Relaxed structures from a DFT study of TiI4 adsorbed on bare Cu(111)

They can include metastable forms and reference structures, such as a clean host or a free molecule. Learned potentials proposed many of the starting structures, and made any amorphous part.

A slab (Cu64I4Ti), relaxed in r2SCAN+rVV10 with the first 32 atoms held:
69
Lattice="10.07 0 0 -5.035 8.7209 0 0 0 27" pbc="T T F"
Cu 0 1.454 5
Cu 2.518 1.454 5
Cu 5.035 1.454 5
Cu 7.553 1.454 5
Cu -1.259 3.634 5
Cu 1.259 3.634 5
Cu 3.776 3.634 5
Cu 6.294 3.634 5
Cu -2.518 5.814 5
Cu 0 5.814 5
Cu 2.518 5.814 5
Cu 5.035 5.814 5
Cu -3.776 7.994 5
Cu -1.259 7.994 5
Cu 1.259 7.994 5
Cu 3.776 7.994 5
Cu 1.259 0.727 7.056
Cu 3.776 0.727 7.056
Cu 6.294 0.727 7.056
Cu 8.811 0.727 7.056
Cu 0 2.907 7.056
Cu 2.518 2.907 7.056
Cu 5.035 2.907 7.056
Cu 7.553 2.907 7.056
Cu -1.259 5.087 7.056
Cu 1.259 5.087 7.056
Cu 3.776 5.087 7.056
Cu 6.294 5.087 7.056
Cu -2.518 7.267 7.056
Cu 0 7.267 7.056
Cu 2.518 7.267 7.056
Cu 5.035 7.267 7.056
Cu 2.498 0.016 9.114
Cu 5.003 0.006 9.111
Cu 7.511 0.023 9.123
Cu 10.035 0.023 9.1
Cu 1.211 2.202 9.128
Cu 3.739 2.198 9.097
Cu 6.28 2.204 9.144
Cu 8.777 2.164 9.062
Cu 0.004 4.397 9.064
Cu 2.485 4.372 9.1
Cu 5.005 4.374 9.116
Cu 7.497 4.385 9.066
Cu -1.298 6.553 9.118
Cu 1.227 6.567 9.096
Cu 3.75 6.561 9.096
Cu 6.27 6.554 9.106
Cu -1.287 3.652 10.938
Cu 2.474 1.469 11.135
Cu 4.981 1.483 11.121
Cu 3.735 3.649 11.128
Cu -0.045 5.828 11.131
Cu 2.492 5.842 11.104
Cu 4.974 5.853 11.139
Cu -3.824 8.025 11.111
Cu 3.729 8.004 11.123
Cu -0.058 1.46 11.175
Cu 7.503 1.474 11.2
Cu 1.215 3.658 11.192
Cu 6.24 3.659 11.189
Cu -2.58 5.824 11.178
Cu -1.319 8.033 11.177
Cu 1.215 8.024 11.152
Ti -0.826 4.206 13.186
I -0.11 7.016 13.552
I 8.575 1.513 13.692
I 6.609 4.961 13.69
I 1.814 3.62 13.803

A slab (Cu64I4Ti, net moment 1.4 μB), relaxed in r2SCAN+rVV10 with the first 32 atoms held:
69
Lattice="10.07 0 0 -5.035 8.7209 0 0 0 27" pbc="T T F"
Cu 0 1.454 5
Cu 2.518 1.454 5
Cu 5.035 1.454 5
Cu 7.553 1.454 5
Cu -1.259 3.634 5
Cu 1.259 3.634 5
Cu 3.776 3.634 5
Cu 6.294 3.634 5
Cu -2.518 5.814 5
Cu 0 5.814 5
Cu 2.518 5.814 5
Cu 5.035 5.814 5
Cu -3.776 7.994 5
Cu -1.259 7.994 5
Cu 1.259 7.994 5
Cu 3.776 7.994 5
Cu 1.259 0.727 7.056
Cu 3.776 0.727 7.056
Cu 6.294 0.727 7.056
Cu 8.811 0.727 7.056
Cu 0 2.907 7.056
Cu 2.518 2.907 7.056
Cu 5.035 2.907 7.056
Cu 7.553 2.907 7.056
Cu -1.259 5.087 7.056
Cu 1.259 5.087 7.056
Cu 3.776 5.087 7.056
Cu 6.294 5.087 7.056
Cu -2.518 7.267 7.056
Cu 0 7.267 7.056
Cu 2.518 7.267 7.056
Cu 5.035 7.267 7.056
Cu 8.75 2.216 9.05
Cu 2.482 0.02 9.102
Cu 4.998 0.015 9.109
Cu 7.538 0.028 9.138
Cu 1.266 2.223 9.072
Cu 3.739 2.195 9.112
Cu 6.266 2.198 9.105
Cu -0.032 4.359 9.139
Cu 2.477 4.386 9.111
Cu 5.009 4.375 9.108
Cu 7.523 4.375 9.105
Cu -1.29 6.565 9.109
Cu 1.233 6.556 9.101
Cu 3.734 6.563 9.111
Cu 6.262 6.565 9.112
Cu 5.001 8.694 9.072
Cu -0.047 1.481 10.902
Cu 4.991 1.477 11.106
Cu 3.734 3.667 11.124
Cu -2.56 5.84 11.106
Cu -0.04 5.847 11.126
Cu 2.466 5.843 11.126
Cu 4.985 5.833 11.124
Cu 1.209 8.012 11.126
Cu 2.478 1.484 11.167
Cu 7.503 1.481 11.174
Cu -1.308 3.662 11.174
Cu 1.213 3.651 11.232
Cu 6.227 3.672 11.162
Cu -3.824 8.013 11.167
Cu -1.285 8.009 11.166
Cu 3.739 8.025 11.232
Ti -0.033 1.471 13.256
I 2.474 0.024 13.548
I 7.53 2.92 13.555
I 1.352 3.857 13.849
I 3.627 7.799 13.849

A slab (Cu64I4Ti, net moment 0.4 μB), relaxed in rev-vdW-DF2 with the first 32 atoms held:
69
Lattice="10.204 0 0 -5.102 8.8369 0 0 0 27.3591" pbc="T T F"
Cu 0 1.473 5.066
Cu 2.551 1.473 5.066
Cu 5.102 1.473 5.066
Cu 7.653 1.473 5.066
Cu -1.276 3.682 5.066
Cu 1.276 3.682 5.066
Cu 3.826 3.682 5.066
Cu 6.378 3.682 5.066
Cu -2.551 5.891 5.066
Cu 0 5.891 5.066
Cu 2.551 5.891 5.066
Cu 5.102 5.891 5.066
Cu -3.826 8.1 5.066
Cu -1.276 8.1 5.066
Cu 1.276 8.1 5.066
Cu 3.826 8.1 5.066
Cu 1.276 0.737 7.15
Cu 3.826 0.737 7.15
Cu 6.378 0.737 7.15
Cu 8.928 0.737 7.15
Cu 0 2.946 7.15
Cu 2.551 2.946 7.15
Cu 5.102 2.946 7.15
Cu 7.653 2.946 7.15
Cu -1.276 5.155 7.15
Cu 1.276 5.155 7.15
Cu 3.826 5.155 7.15
Cu 6.378 5.155 7.15
Cu -2.551 7.364 7.15
Cu 0 7.364 7.15
Cu 2.552 7.364 7.15
Cu 5.102 7.364 7.15
Cu 2.519 0.018 9.217
Cu 5.069 0.015 9.223
Cu 1.281 2.249 9.189
Cu 3.791 2.223 9.228
Cu 6.354 2.225 9.222
Cu 8.872 2.242 9.171
Cu 2.51 4.439 9.23
Cu 5.074 4.435 9.216
Cu 7.627 4.43 9.222
Cu -1.305 6.649 9.223
Cu 1.25 6.642 9.216
Cu 3.788 6.652 9.23
Cu 6.347 6.651 9.228
Cu 5.07 8.812 9.189
Cu 7.642 0.024 9.259
Cu -0.027 4.416 9.26
Cu -0.045 1.499 11.056
Cu 2.515 1.503 11.309
Cu 5.06 1.496 11.253
Cu 7.601 1.502 11.323
Cu -1.327 3.712 11.323
Cu 3.788 3.715 11.27
Cu 6.311 3.72 11.292
Cu -2.592 5.916 11.253
Cu -0.039 5.924 11.274
Cu 2.501 5.92 11.262
Cu 5.054 5.907 11.27
Cu -3.871 8.116 11.309
Cu -1.3 8.114 11.301
Cu 1.227 8.118 11.274
Cu 1.231 3.697 11.385
Cu 3.791 8.131 11.385
Ti 0.003 1.47 13.393
I 2.441 0.062 13.755
I 7.772 2.877 13.775
I 1.348 3.788 14.057
I 3.769 7.983 14.057

A slab (Cu64I4Ti), relaxed in vdW-DF2 with the first 32 atoms held:
69
Lattice="10.6168 0 0 -5.3084 9.1944 0 0 0 28.4661" pbc="T T F"
Cu 0 1.533 5.271
Cu 2.655 1.533 5.271
Cu 5.308 1.533 5.271
Cu 7.963 1.533 5.271
Cu -1.327 3.831 5.271
Cu 1.327 3.831 5.271
Cu 3.981 3.831 5.271
Cu 6.636 3.831 5.271
Cu -2.655 6.13 5.271
Cu 0 6.13 5.271
Cu 2.655 6.13 5.271
Cu 5.308 6.13 5.271
Cu -3.981 8.428 5.271
Cu -1.327 8.428 5.271
Cu 1.327 8.428 5.271
Cu 3.981 8.428 5.271
Cu 1.327 0.766 7.439
Cu 3.981 0.766 7.439
Cu 6.636 0.766 7.439
Cu 9.289 0.766 7.439
Cu 0 3.065 7.439
Cu 2.655 3.065 7.439
Cu 5.308 3.065 7.439
Cu 7.963 3.065 7.439
Cu -1.327 5.363 7.439
Cu 1.327 5.363 7.439
Cu 3.981 5.363 7.439
Cu 6.636 5.363 7.439
Cu -2.655 7.662 7.439
Cu 0 7.662 7.439
Cu 2.655 7.662 7.439
Cu 5.308 7.662 7.439
Cu 2.623 0.018 9.582
Cu 5.283 0.014 9.579
Cu 7.96 0.018 9.628
Cu 1.316 2.33 9.588
Cu 3.945 2.31 9.587
Cu 6.621 2.313 9.583
Cu 9.258 2.317 9.567
Cu -0.018 4.59 9.628
Cu 2.609 4.609 9.6
Cu 5.278 4.615 9.567
Cu 7.942 4.603 9.583
Cu -1.352 6.911 9.579
Cu 1.306 6.908 9.575
Cu 3.949 6.929 9.6
Cu 6.607 6.922 9.587
Cu 5.276 9.189 9.588
Cu -0.033 1.552 11.622
Cu 5.276 1.549 11.698
Cu 2.65 1.554 11.737
Cu 7.9 1.559 11.75
Cu -1.382 3.872 11.75
Cu 3.957 3.858 11.714
Cu 6.568 3.87 11.722
Cu -2.686 6.149 11.698
Cu 5.272 6.136 11.714
Cu -0.032 6.162 11.719
Cu 2.613 6.153 11.697
Cu -4.002 8.42 11.737
Cu -1.331 8.43 11.727
Cu 1.283 8.439 11.719
Cu 1.298 3.857 11.86
Cu 3.944 8.44 11.86
Ti -0.011 1.537 14.09
I 2.442 0.121 14.492
I 8.153 2.955 14.502
I 1.357 3.912 14.726
I 3.924 8.36 14.726
